Relaxed structures from a DFT study of these cases:
- solid Ti(C12H20N)(C7H7) (C12H20N has SMILES CC(C)(C)c1ccc(C(C)(C)C)[n-]1, C7H7 has SMILES C1=CC=C[CH-]C=C1); molecular crystal, 4 formula units per primitive cell, hypothetical packing copied from the Zr analogue
- gaseous Ti(C12H20N)(C7H7) (C12H20N has SMILES CC(C)(C)c1ccc(C(C)(C)C)[n-]1, C7H7 has SMILES C1=CC=C[CH-]C=C1); 4 formula units per primitive cell, hypothetical packing copied from the Zr analogue

They can include metastable forms, forms that only their symmetry keeps from distorting, and reference structures, such as a clean host or a free molecule. Many lattices were held, and may come from another functional.

A free molecule (19 C, 27 H, 1 N and 1 Ti atoms), relaxed in rev-vdW-DF2:
48
pbc="F F F"
H 0.824 0.287 -3.929
H 2.388 -0.555 -3.971
H 2.141 0.801 -2.839
H 0.109 -2.981 -2.199
H 1.152 -2.759 -3.634
H -0.408 -1.895 -3.518
H 2.947 -0.805 -0.986
H 3.047 -2.17 -2.132
H 2.04 -2.301 -0.66
H -0.375 -2.213 2.204
H -1.652 -1.998 3.438
H -0.498 -0.679 3.098
H -3.593 -1.779 0.257
H -3.469 -2.59 1.844
H -2.239 -2.895 0.583
H -2.411 0.968 2.556
H -3.526 -0.339 3.038
H -3.723 0.453 1.461
H 1.612 3.167 -1.524
H -0.322 3.918 -0.392
H 3.244 1.613 -0.793
H -1.133 3.268 1.729
H 3.301 0.389 1.232
H -0.185 1.738 3.27
H 1.783 0.444 3.031
H -0.771 1.272 -2.46
H -2.515 1.336 -0.393
N -0.147 -1.002 -0.093
C 1.657 -0.071 -3.304
C 0.461 -2.25 -2.942
C 2.376 -1.62 -1.454
C -1.081 -1.493 2.643
C -2.889 -2.127 1.029
C -2.977 0.098 2.189
C 1.178 -1.071 -2.243
C -2.044 -0.953 1.575
C 1.518 2.839 -0.487
C 0.357 3.3 0.199
C 2.494 1.892 -0.051
C -0.137 2.9 1.475
C 2.542 1.172 1.177
C 0.428 1.967 2.397
C 1.624 1.205 2.265
C -0.767 0.608 -1.598
C -1.686 0.641 -0.51
C 0.154 -0.436 -1.323
C -1.291 -0.383 0.39
Ti 0.463 1.09 0.357

A free molecule (19 C, 27 H, 1 N and 1 Ti atoms, net moment 2 μB), relaxed in rev-vdW-DF2:
48
pbc="F F F"
H 0.764 0.219 -3.979
H 2.364 -0.554 -3.983
H 2.034 0.799 -2.867
H 0.153 -3.058 -2.226
H 1.205 -2.808 -3.651
H -0.39 -2.007 -3.561
H 2.881 -0.752 -0.998
H 3.056 -2.129 -2.12
H 2.03 -2.279 -0.66
H -0.376 -2.19 2.193
H -1.636 -1.956 3.444
H -0.518 -0.627 3.034
H -3.635 -1.888 0.287
H -3.478 -2.635 1.903
H -2.26 -2.969 0.636
H -2.456 0.964 2.457
H -3.541 -0.337 3.018
H -3.784 0.386 1.413
H 1.79 3.373 -1.387
H -0.185 4.082 -0.282
H 3.296 1.677 -0.75
H -0.96 3.474 1.874
H 3.335 0.405 1.261
H -0.13 1.804 3.312
H 1.819 0.461 3.059
H -0.845 1.191 -2.522
H -2.591 1.255 -0.452
N -0.213 -1.074 -0.146
C 1.599 -0.098 -3.335
C 0.486 -2.321 -2.972
C 2.35 -1.597 -1.461
C -1.09 -1.471 2.619
C -2.916 -2.195 1.063
C -3.018 0.072 2.139
C 1.142 -1.108 -2.274
C -2.08 -0.989 1.547
C 1.634 2.951 -0.388
C 0.434 3.365 0.262
C 2.52 1.927 -0.022
C -0.015 3.012 1.568
C 2.551 1.165 1.205
C 0.464 2.003 2.416
C 1.655 1.198 2.268
C -0.834 0.538 -1.651
C -1.751 0.572 -0.563
C 0.088 -0.5 -1.368
C -1.348 -0.447 0.335
Ti 0.403 1.096 0.306

The crystal (Ti(C12H20N)(C7H7)), relaxed in rev-vdW-DF2 with the lattice free:
{"group": "P2_1/c", "cell": {"a": 6.396, "b": 28.924, "c": 9.949, "beta": 114.12}, "sites": [["C", "4e", 0.0221, 0.5783, 0.1629], ["C", "4e", 0.2045, 0.1867, 0.1781], ["C", "4e", 0.206, 0.5076, 0.3084], ["C", "4e", 0.2271, 0.2131, 0.0637], ["C", "4e", 0.2352, 0.1613, 0.6857], ["C", "4e", 0.2494, 0.5522, 0.2385], ["C", "4e", 0.2527, 0.7022, 0.2018], ["C", "4e", 0.2549, 0.105, 0.9456], ["C", "4e", 0.3372, 0.0809, 0.0823], ["C", "4e", 0.3373, 0.6704, 0.6823], ["C", "4e", 0.3381, 0.7253, 0.3406], ["C", "4e", 0.3473, 0.5398, 0.1257], ["C", "4e", 0.3773, 0.6777, 0.1339], ["C", "4e", 0.3808, 0.1706, 0.3121], ["C", "4e", 0.4205, 0.5803, 0.3639], ["C", "4e", 0.4308, 0.2303, 0.0551], ["C", "4e", 0.4499, 0.1182, 0.9209], ["C", "4e", 0.4606, 0.1372, 0.782], ["C", "4e", 0.4985, 0.0952, 0.6983], ["H", "4e", 0.0348, 0.1719, 0.1513], ["H", "4e", 0.0395, 0.0906, 0.2551], ["H", "4e", 0.0419, 0.6086, 0.1021], ["H", "4e", 0.0664, 0.6988, 0.1478], ["H", "4e", 0.0705, 0.2171, 0.9635], ["H", "4e", 0.0763, 0.112, 0.8751], ["H", "4e", 0.0819, 0.0149, 0.7233], ["H", "4e", 0.0892, 0.1372, 0.6528], ["H", "4e", 0.1089, 0.0554, 0.4155], ["H", "4e", 0.1364, 0.5159, 0.3904], ["H", "4e", 0.179, 0.6545, 0.6027], ["H", "4e", 0.2003, 0.1907, 0.744], ["H", "4e", 0.2081, 0.7374, 0.3773], ["H", "4e", 0.2212, 0.5195, 0.0349], ["H", "4e", 0.2322, 0.0662, 0.1343], ["H", "4e", 0.2454, 0.1749, 0.5851], ["H", "4e", 0.2735, 0.659, 0.0332], ["H", "4e", 0.3147, 0.6791, 0.7835], ["H", "4e", 0.3256, 0.1463, 0.3751], ["H", "4e", 0.3409, 0.5771, 0.7335], ["H", "4e", 0.3565, 0.0703, 0.6692], ["H", "4e", 0.3655, 0.703, 0.6351], ["H", "4e", 0.3656, 0.0121, 0.8646], ["H", "4e", 0.3876, 0.5712, 0.0782], ["H", "4e", 0.4076, 0.2466, 0.9509], ["H", "4e", 0.4903, 0.6068, 0.9041], ["H", "4e", 0.4954, 0.0189, 0.3248], ["N", "4e", 0.3529, 0.6043, 0.4604], ["Ti", "4e", 0.4851, 0.1571, 0.13]]}

A free molecule (19 C, 27 H, 1 N and 1 Ti atoms), relaxed in rev-vdW-DF2:
48
pbc="F F F"
H 0.768 -3.841 0.877
H -0.32 -4.083 2.261
H 0.86 -2.746 2.284
H -2.569 -2.61 -0.374
H -2.308 -4.029 0.682
H -1.222 -3.733 -0.706
H -1.116 -1.177 2.802
H -2.28 -2.523 2.665
H -2.473 -1.057 1.658
H -1.233 0.011 -3.796
H -2.325 1.426 -3.819
H -2.577 0.119 -2.626
H 0.843 2.766 -2.265
H -0.342 2.993 -3.579
H 0.751 1.593 -3.607
H -1.129 2.97 -0.62
H -2.482 1.82 -0.716
H -2.297 3.087 -1.965
H 3.721 -0.609 1.107
H 3.716 1.216 -0.399
H 2.25 -1.037 2.909
H 2.238 3.061 -0.473
H 0.399 0.242 3.639
H 0.389 3.528 0.927
H -0.45 2.251 2.729
H 1.74 -2.205 -0.553
H 1.734 -0.118 -2.275
N -0.937 -0.228 -0.273
C 0.173 -3.317 1.642
C -1.802 -3.246 0.094
C -1.74 -1.747 2.099
C -1.814 0.701 -3.164
C 0.155 2.242 -2.946
C -1.753 2.386 -1.312
C -0.883 -2.402 1.007
C -0.894 1.442 -2.165
C 3.024 0.196 1.347
C 3.021 1.296 0.439
C 2.128 -0.068 2.423
C 2.12 2.4 0.387
C 1.012 0.704 2.864
C 1.006 2.682 1.231
C 0.513 1.926 2.331
C 0.958 -1.455 -0.647
C 0.955 -0.355 -1.554
C -0.239 -1.363 0.11
C -0.244 0.366 -1.317
Ti 0.955 0.528 0.636
